Relaxed structures: amorphous Sb49Ge19Te32

A learned potential made each cell by melting and quenching, and DFT then relaxed it at 0 K.

A cell of the glass, with its volume free (Ge19Sb48Te31), relaxed in r2SCAN+rVV10:
98
Lattice="14.4963 0 0 0 14.4963 0 0 0 14.4963" pbc="T T T"
Sb 12.112 3.952 0.541
Sb 2.637 6.991 0.532
Te 13.78 13.984 0.507
Sb 5.718 5.26 0.617
Sb 0.093 8.426 0.728
Sb 8.182 3.675 0.767
Sb 6.524 11.453 1.043
Te 9.355 13.313 1.217
Te 8.529 9.075 1.476
Sb 2.077 13.684 1.511
Sb 6.732 0.943 1.902
Sb 10.916 7.362 1.853
Sb 1.643 4.675 1.976
Sb 4.377 2.773 2.129
Sb 0.761 10.719 2.417
Sb 12.688 12.132 2.444
Te 13.691 6.155 2.769
Te 3.865 7.959 2.909
Sb 4.326 11.602 2.969
Te 0.153 2.153 3.442
Ge 11.933 3.612 3.365
Te 9.616 5.45 3.549
Te 10.749 0.915 3.632
Ge 3.019 1.061 4.021
Te 11.492 9.34 4.023
Te 5.481 13.991 4.144
Sb 7.148 7.794 4.379
Sb 13.361 14.22 4.472
Sb 8.021 11.475 4.567
Sb 4.938 4.651 4.809
Sb 2.509 6.16 4.766
Sb 1.147 9.536 4.997
Sb 5.53 10.187 5.249
Sb 7.803 2.627 5.371
Sb 13.292 7.874 5.717
Ge 1.662 13.855 5.673
Sb 9.17 9.17 5.993
Ge 9.747 0.925 6.116
Sb 0.44 3.432 6.109
Ge 10.546 6.273 6.09
Sb 3.596 2.628 6.316
Te 12.061 3.933 6.321
Sb 12.299 11.988 6.301
Ge 0.477 11.68 6.389
Sb 6.175 6.39 6.743
Sb 3.979 12.606 6.738
Sb 8.428 13.151 6.835
Ge 6 1.94 7.245
Sb 8.5 4.746 7.224
Te 0.433 0.942 7.543
Ge 2.724 6.621 7.525
Ge 6.042 14.02 7.706
Sb 11.91 9.471 7.853
Sb 11.361 1.44 8.249
Te 7.222 9.693 8.439
Te 3.254 9.003 8.481
Te 0.402 5.673 8.567
Ge 1.288 10.847 8.623
Te 12.446 13.215 8.85
Ge 4.082 5.095 9.072
Te 10.784 6.938 9.198
Sb 6.385 3.61 9.323
Ge 8.472 11.882 9.351
Sb 2.677 13.059 9.37
Te 8.86 1.318 9.503
Sb 7.986 7.256 9.934
Sb 2.109 3.449 10.043
Sb 13.717 9.902 10.097
Ge 10.8 11.382 10.111
Sb 6.607 13.618 10.32
Ge 12.3 4.471 10.564
Te 4.605 11.533 10.731
Sb 0.797 7.553 10.849
Te 4.804 6.743 11.122
Sb 9.581 4.53 11.215
Te 4.731 2.261 11.322
Ge 11.395 8.675 11.598
Te 12.928 2.092 11.697
Te 10.842 13.452 11.862
Te 1.504 14.09 12.064
Ge 8.885 8.21 12.322
Te 7.993 10.709 12.263
Te 13.068 6.527 12.418
Sb 1.87 4.916 12.544
Sb 13.704 12.068 12.63
Ge 4.573 4.629 12.719
Te 8.603 2.198 12.818
Te 1.32 9.989 12.915
Sb 3.112 12.278 13.57
Ge 9.887 11.865 13.686
Sb 11.226 1.379 13.912
Sb 9.939 5.593 13.967
Te 11.861 10.106 14.085
Te 5.659 13.973 14.142
Ge 7.114 7.629 14.175
Sb 0.546 3.063 14.309
Te 4.972 9.385 14.255
Sb 3.066 1.487 14.425

A cell of the glass, with its volume free (Ge19Sb50Te33), relaxed in r2SCAN+rVV10:
102
Lattice="14.8798 0 0 0 14.8798 0 0 0 14.8798" pbc="T T T"
Te 8.571 3.452 0.051
Te 6.821 13.581 0.094
Sb 11.517 2.654 0.231
Sb 2.136 8.642 0.271
Te 4.492 2.048 0.583
Ge 8.054 9.858 0.599
Te 3.101 11.406 0.597
Te 4.792 7.427 0.73
Ge 9.25 13.446 1.195
Ge 7.584 5.626 1.269
Sb 0.219 13.224 1.343
Ge 10.104 11.073 1.374
Ge 5.934 3.612 2.122
Ge 0.651 2.343 2.19
Te 13.596 9.101 2.198
Ge 6.249 9.181 2.151
Te 13.301 5.415 2.406
Sb 12.54 14.019 2.458
Sb 2.781 0.737 2.552
Ge 1.228 4.84 2.561
Ge 4.645 11.04 2.636
Sb 9.47 0.614 2.985
Sb 11.596 3.211 3.106
Te 2.27 7.974 3.263
Ge 11.541 10.255 3.307
Sb 5.529 13.493 3.329
Sb 6.77 1.553 3.749
Te 4.148 4.703 3.746
Sb 8.839 6.158 3.729
Sb 0.455 11.523 3.672
Sb 13.715 1.353 3.914
Sb 7.887 11.944 3.968
Sb 6.44 7.626 4.286
Ge 10.749 8.054 4.304
Ge 12.909 6.736 4.656
Sb 12.734 12.251 4.744
Sb 3.422 2.306 4.955
Ge 0.397 7.627 5.059
Sb 3.775 10.463 5.085
Te 1.381 13.963 5.146
Sb 9.467 13.881 5.402
Te 8.294 3.183 5.589
Te 0.889 3.517 5.891
Sb 6.612 10.078 5.877
Sb 4.059 13.253 5.914
Te 12.181 4.801 6.308
Te 0.045 9.817 6.433
Sb 7.369 0.646 6.58
Sb 1.944 6.038 6.631
Te 9.851 8.278 6.769
Sb 12.551 1.402 7.26
Te 5.224 4.979 7.525
Ge 9.994 5.713 7.588
Sb 13.162 8.152 7.941
Te 4.311 8.818 8.023
Sb 10.404 11.582 8.1
Sb 6.409 12.361 8.092
Te 13.75 13.878 8.213
Te 3.431 1.03 8.345
Sb 9.924 1.344 8.479
Te 2.298 11.963 8.657
Sb 7.533 4.132 8.883
Sb 0.732 7.033 9.081
Sb 14.369 2.495 9.236
Sb 8.096 10.365 9.355
Ge 4.924 6.769 9.457
Sb 12.613 10.426 9.648
Ge 10.259 13.843 9.597
Ge 4.595 10.983 9.766
Sb 6.186 14.61 9.866
Sb 11.428 6.137 9.981
Sb 3.323 3.191 10.124
Te 7.556 6.815 10.099
Sb 2.075 14.286 10.334
Sb 14.097 5.084 10.5
Sb 0.803 10.044 10.801
Sb 12.618 13.702 10.826
Ge 8.362 13.745 11.132
Sb 10.316 2.295 11.207
Te 6.023 3.043 11.351
Sb 3.141 6.23 11.529
Sb 13.035 1.588 11.605
Sb 11.506 8.625 11.617
Sb 8.851 11.314 11.948
Te 4.419 13.711 11.883
Te 3.208 8.996 12.241
Sb 9.891 4.949 12.291
Te 2.126 2.058 12.376
Te 14.129 8.142 12.537
Te 0.69 12.292 12.477
Sb 6.487 7.59 12.826
Sb 8.482 0.755 12.98
Ge 0.005 3.783 13.179
Sb 5.177 5.038 13.35
Sb 6.532 11.08 13.613
Te 12.1 5.28 13.997
Te 11.613 10.985 14.075
Te 10.791 14.485 14.144
Te 8.919 7.654 14.306
Te 14.414 1.58 14.835
Te 1.608 5.406 14.755
Sb 14.358 10.794 14.77

A cell of the glass, with its volume free (Ge19Sb48Te31), relaxed in r2SCAN+rVV10:
98
Lattice="14.7306 0 0 0 14.7306 0 0 0 14.7306" pbc="T T T"
Sb 14.42 1.288 0.008
Sb 2.473 13.198 0.201
Ge 7.496 13.649 0.212
Te 2.235 8.597 0.332
Te 8.85 1.433 0.365
Ge 0.043 12.086 0.366
Sb 5.869 2.61 1.107
Te 14.707 5.361 1.396
Sb 10.165 5.914 1.362
Te 12.947 13.586 1.58
Sb 12.993 3.132 1.749
Te 5.312 11.027 1.71
Te 5.463 14.591 1.727
Sb 10.385 10.269 1.756
Te 3.193 3.205 1.999
Sb 1.582 0.946 2.235
Sb 5.855 6.651 2.394
Sb 0.557 10.412 2.446
Sb 8.22 8.455 2.898
Sb 2.884 12.124 2.858
Te 9.034 12.476 2.961
Sb 3.614 8.313 3.075
Sb 8.816 1.537 3.204
Sb 9.052 4.442 3.586
Te 11.723 5.392 3.804
Sb 12.117 9.278 3.839
Sb 2.04 6.009 3.915
Sb 14.396 12.892 3.949
Te 11.298 0.867 4.331
Te 0.161 2.234 4.388
Sb 7.123 10.584 4.598
Sb 5.171 0.887 4.838
Sb 6.114 4.339 4.937
Sb 9.913 7.857 5.242
Sb 12.268 11.66 5.408
Ge 10.059 13.334 5.351
Ge 3.551 4.68 5.6
Sb 2.627 2.176 5.837
Te 5.095 8.719 5.792
Sb 0.57 7.514 5.943
Te 1.478 10.2 5.894
Sb 4.89 12.977 6.043
Te 9.001 10.17 6.694
Te 2.126 13.573 6.715
Te 6.485 2.267 6.919
Sb 6.526 6.551 6.893
Te 13.56 4.486 7.029
Ge 13.991 11.316 7.595
Ge 4.061 5.773 7.706
Te 14.086 0.08 7.816
Sb 11.997 2.2 7.879
Te 9.368 4.096 8.033
Ge 2.123 7.26 8.132
Te 13.126 8.761 8.071
Sb 10.218 6.786 8.413
Sb 3.306 9.615 8.605
Sb 2.174 2.548 8.742
Te 10.132 14.031 8.738
Sb 5.513 13.7 8.794
Ge 0.066 4.137 9.304
Ge 12.133 12.334 9.261
Ge 2.873 13.414 9.254
Te 6.514 11.174 9.448
Sb 4.509 4.008 9.616
Sb 7.864 7.735 9.836
Te 1.691 11.301 10.31
Ge 14.492 0.476 10.402
Sb 0.894 6.434 10.351
Ge 2.219 0.658 10.61
Ge 12.623 8.825 10.603
Sb 13.012 2.692 10.669
Sb 9.306 3.546 10.832
Te 10.618 10.62 10.821
Te 11.611 6.383 10.903
Te 4.431 8.218 10.996
Sb 7.022 5.281 11.148
Te 7.553 1.374 11.169
Ge 9.217 14.056 11.175
Ge 3.317 5.846 11.264
Ge 13.128 13.386 11.296
Ge 7.489 12.182 11.652
Sb 9.236 8.092 12.426
Sb 14.523 9.17 12.49
Te 5.643 13.634 12.776
Sb 11.237 14.403 12.897
Ge 2.937 1.251 12.988
Te 1.029 3.185 12.999
Ge 13.685 11.64 12.954
Sb 5.118 2.992 13.073
Te 7.619 10.283 13.512
Sb 13.46 5.769 13.634
Sb 11.079 11.585 13.594
Sb 7.918 5.854 13.817
Sb 3.443 5.226 13.889
Sb 3.903 10.768 13.975
Sb 11.275 3.95 14.275
Sb 5.53 7.331 14.38
Te 12.507 8.387 14.369

A cell of the glass, with its volume free (Ge19Sb50Te33), relaxed in r2SCAN+rVV10:
102
Lattice="14.8722 0 0 0 14.8722 0 0 0 14.8722" pbc="T T T"
Te 5.783 14.812 0.126
Sb 1.391 2.177 0.196
Sb 3.502 9.238 0.236
Sb 12.196 4.332 0.369
Sb 1.046 13.164 0.576
Sb 8.777 13.622 0.815
Sb 7.079 5.866 0.926
Ge 0.458 6.471 0.864
Ge 3.679 3.257 1.007
Te 3.661 11.975 1.018
Sb 14.237 10.909 1.507
Sb 11.398 12.564 1.621
Sb 8.023 3.269 1.806
Sb 7.233 10.975 1.756
Te 1.392 8.828 2.116
Te 9.528 6.621 2.173
Sb 14.613 4.09 2.281
Sb 4.443 1.028 2.372
Sb 10.649 1.87 2.354
Te 9.914 10.328 2.554
Sb 13.633 1.307 2.712
Te 3.017 5.135 2.774
Ge 5.465 6.12 3.082
Sb 1.147 14.413 3.215
Te 5.454 8.814 3.307
Sb 8.67 14.736 3.504
Ge 6.702 1.79 3.597
Te 13.105 8.147 3.667
Ge 14.395 12.366 3.842
Sb 3.595 12.789 4.142
Sb 12.613 5.323 4.273
Te 6.468 12.629 4.334
Sb 12.019 13.485 4.35
Sb 2.635 9.914 5.089
Te 10.829 2.614 5.165
Sb 8.762 5.124 5.178
Sb 9.459 7.934 5.199
Ge 6.162 5.37 5.319
Sb 3.257 2.178 5.415
Sb 13.43 1.536 5.589
Ge 5.772 2.945 5.647
Te 2.137 6.987 5.767
Sb 6.95 9.296 5.755
Ge 13.031 9.613 5.846
Sb 10.938 11.385 6.034
Te 14.505 4.207 6.115
Sb 0.244 11.224 6.12
Sb 3.881 14.44 6.529
Sb 5.573 7.152 7.236
Te 8.61 14.814 7.205
Te 1.221 14.41 7.428
Te 3.912 10.648 7.54
Sb 12.038 5.794 7.684
Ge 13.45 8.087 7.727
Sb 2.457 3.581 7.886
Sb 8.935 4.167 7.968
Ge 0.94 7.543 7.98
Te 9.941 7.932 7.999
Te 12.317 12.89 8.081
Ge 6.606 13.164 8.141
Sb 6.628 2.419 8.167
Te 8.182 10.937 8.437
Ge 7.784 6.478 8.619
Te 12.317 1.836 8.986
Ge 2.115 9.48 9.026
Ge 10.594 14.7 8.966
Te 4.821 4.518 9.143
Sb 2.601 1.055 9.41
Sb 0.331 11.309 9.917
Te 0.64 5.692 9.988
Te 13.133 9.326 10.03
Sb 6.252 9.793 10.194
Sb 12.621 5.834 10.575
Te 6.39 13.842 10.842
Te 3.624 12.989 10.857
Te 3.359 8.342 11.011
Ge 11.879 3.287 11.147
Sb 7.353 7.28 11.156
Sb 9.726 11.303 11.309
Sb 0.558 0.639 11.373
Sb 9.54 14.333 11.416
Te 9.315 3.664 11.489
Te 9.991 8.148 11.471
Te 4.17 2.298 11.856
Ge 0.843 7.747 12.027
Ge 12.287 13.642 12.052
Sb 0.671 3.304 12.533
Ge 3.557 10.691 12.614
Sb 7.058 11.338 12.553
Te 0.828 10.871 12.711
Sb 2.757 0.173 13.243
Ge 13.048 2.686 13.275
Te 11.82 11.317 13.298
Sb 5.123 4.19 13.804
Te 2.355 6.38 13.868
Sb 9.566 5.16 14.005
Sb 10.13 0.838 14.112
Sb 7.207 2.213 14.106
Te 13.176 6.806 14.123
Sb 12.891 0.15 14.336
Te 7.231 8.885 14.407
Sb 10.044 8.078 14.474

A cell of the glass, with its volume free (Ge19Sb48Te31), relaxed in r2SCAN+rVV10:
98
Lattice="14.5693 0 0 0 14.5693 0 0 0 14.5693" pbc="T T T"
Ge 2.366 5.568 0.09
Sb 10.098 12.205 0.141
Sb 4.321 7.406 0.288
Sb 6.496 0.076 0.417
Ge 13.765 10.584 0.449
Ge 1.656 10.825 0.473
Ge 9.895 1.67 0.621
Sb 7.16 5.001 0.721
Te 10.982 5.775 1.063
Sb 3.246 3.217 1.184
Te 6.275 10.508 1.318
Sb 2.925 13.039 1.288
Sb 13.543 14.567 1.38
Sb 0.586 6.744 1.849
Ge 13.273 4.747 1.94
Ge 8.284 2.91 2.024
Sb 2.717 8.972 2.039
Sb 12.263 12.063 2.113
Sb 8.03 12.805 2.141
Sb 4.853 5.334 2.393
Ge 10.483 8.328 2.511
Te 7.783 7.443 2.648
Te 10.367 0.168 2.787
Ge 10.07 4.285 3.063
Ge 4.276 10.863 3.222
Te 4.917 1.145 3.512
Te 13.438 8.423 3.642
Sb 1.67 3.25 3.685
Sb 1.155 0.385 3.804
Sb 12.336 3.152 3.949
Te 9.596 10.556 4.097
Sb 7.595 1.607 4.336
Te 1.148 11.356 4.315
Ge 8.683 5.716 4.474
Sb 6.327 4.28 4.894
Te 2.85 7.092 4.86
Sb 3.17 13.242 5.147
Ge 3.849 3.003 5.277
Sb 5.032 9.097 5.274
Te 10.658 6.986 5.626
Sb 11.918 10.155 5.639
Te 12.32 12.964 5.804
Sb 13.156 5.206 5.894
Sb 0.928 9.121 6.061
Te 6.731 11.833 6.171
Sb 14.402 0.891 6.358
Sb 8.064 9.296 6.483
Te 9.054 3.455 6.61
Ge 3.514 5.407 7.034
Te 0.801 3.461 7.063
Te 6.119 5.911 7.209
Sb 11.112 1.651 7.263
Ge 3.683 1.63 7.421
Sb 3.42 9.824 7.567
Sb 2.013 14.09 7.728
Te 6.166 0.694 7.793
Ge 12.068 4.018 8.079
Sb 10.54 9.364 8.109
Te 0.292 6.973 8.56
Ge 2.97 7.336 8.638
Sb 12.695 13.111 8.577
Sb 9.929 5.573 8.66
Te 0.154 11.053 8.758
Sb 6.684 12.265 9.003
Te 6.733 9.247 9.233
Te 10.324 11.894 9.393
Te 3.635 3.294 9.501
Sb 9.825 0.955 9.769
Sb 3.87 12.073 9.794
Sb 8.428 3.52 10.064
Sb 13.358 8.921 10.159
Sb 13.58 4.017 10.346
Te 0.076 1.14 10.383
Sb 5.843 1.82 10.58
Sb 6.275 5.823 11.088
Sb 3.851 7.43 11.205
Te 11.412 6.209 11.334
Sb 8.908 9.249 11.32
Sb 11.642 2.248 11.596
Sb 0.711 12.57 11.741
Te 3.915 14.458 11.795
Sb 1.756 5.592 12.029
Ge 1.986 1.841 12.173
Sb 4.871 10.583 12.176
Te 7.794 11.683 12.219
Sb 0.638 8.28 12.311
Sb 9.725 4.226 12.572
Te 12.863 11.367 12.569
Ge 2.19 10.493 12.697
Te 5.434 3.869 12.989
Te 7.468 7.539 13.02
Te 8.574 0.61 13.128
Sb 1.14 14.356 13.986
Ge 12.187 1.488 14.154
Te 13.947 3.463 14.283
Ge 5.085 12.384 14.285
Sb 13.372 7.969 14.506
Te 10.096 9.404 14.488

A cell of the glass, with its volume free (Ge19Sb50Te33), relaxed in r2SCAN+rVV10:
102
Lattice="14.844 0 0 0 14.844 0 0 0 14.844" pbc="T T T"
Sb 7.516 10.988 -0.001
Sb 14.721 5.353 0.248
Te 3.353 10.198 0.285
Te 10.805 6.621 0.374
Te 3.627 2.487 0.649
Sb 7.856 3.867 0.937
Ge 0.956 11.375 0.868
Te 6.823 7.861 0.961
Sb 13.88 9.478 0.982
Te 12.493 13.178 1.038
Ge 4.622 6.413 1.218
Sb 5.173 12.143 1.458
Sb 9.993 14.771 1.622
Ge 5.345 4.083 1.802
Ge 12.605 2.976 2.108
Sb 9.457 10.607 2.113
Te 7.216 0.904 2.289
Sb 2.716 14.524 2.262
Sb 0.093 1.501 2.447
Sb 12.808 5.713 2.437
Sb 3.699 8.485 2.759
Te 2.019 4.722 3.18
Sb 1.114 12.485 3.334
Sb 0.908 8.618 3.447
Ge 9.376 12.903 3.493
Te 8.068 4.859 3.703
Sb 13.38 14.197 3.651
Te 11.121 1.594 3.82
Te 5.528 10.809 3.871
Sb 8.172 8.848 4.058
Sb 5.838 3.149 4.293
Ge 0.122 6.172 4.277
Te 10.415 6.987 4.507
Sb 12.81 10.486 4.503
Sb 6.962 13.708 4.509
Te 3.498 0.806 4.7
Sb 0.701 2.524 5.102
Ge 10.766 12 5.379
Te 4.482 7.26 5.525
Te 12.993 3.965 5.603
Sb 3.711 4.562 5.714
Sb 1.99 10.02 5.74
Ge 11.873 8.491 6.036
Sb 8.613 10.674 6.309
Te 14.264 0.382 6.562
Sb 7.872 0.931 6.563
Sb 1.508 13.283 6.55
Ge 0.676 6.1 6.737
Sb 14.415 11.058 6.806
Te 5.06 12.778 7.096
Ge 2.415 7.818 7.206
Sb 11.773 2.165 7.592
Te 9.816 4.314 7.621
Sb 7.309 6.887 7.577
Sb 11.739 13.133 7.622
Te 13.476 7.404 7.826
Ge 10.313 9.288 7.768
Ge 9.288 14.066 8.146
Sb 5.518 0.466 8.21
Te 5.534 4.794 8.285
Te 2.44 2.615 8.606
Ge 0.508 4.424 8.639
Te 5.854 9.101 8.715
Ge 11.484 10.919 9.181
Sb 7.779 12.128 9.24
Ge 9.267 7.624 9.289
Ge 8.176 2.982 9.443
Te 1.426 13.1 9.436
Sb 3.709 11.475 9.594
Sb 3.444 7.237 9.694
Sb 13.221 3.233 9.814
Sb 11.112 5.775 9.793
Te 9.946 0.953 10.033
Sb 13.906 10.004 10.055
Sb 0.558 1.293 10.337
Te 0.994 6.008 10.658
Sb 6.898 14.399 10.707
Sb 9.842 11.578 11.171
Te 2.486 9.42 11.31
Sb 4.815 2.527 11.388
Te 9.446 4.282 11.574
Sb 6.185 9.12 11.579
Sb 9.04 8.806 11.674
Te 12.753 14.243 11.796
Sb 5.718 6.252 11.851
Sb 4.869 12.807 11.951
Sb 12.598 8.259 12.065
Ge 13.822 11.839 12.097
Te 3.268 0.251 12.268
Te 0.635 2.907 12.803
Te 6.989 2.234 13.229
Ge 3.179 3.715 13.241
Sb 12.336 5.009 13.441
Sb 1.082 12.809 13.458
Sb 3.454 6.384 13.625
Sb 0.188 7.916 13.684
Te 12.059 10.58 13.737
Sb 8.083 6.166 13.844
Te 8.515 13.554 13.984
Sb 14.094 0.154 14.213
Te 11.54 2.487 14.555
Ge 6.17 0.035 14.665
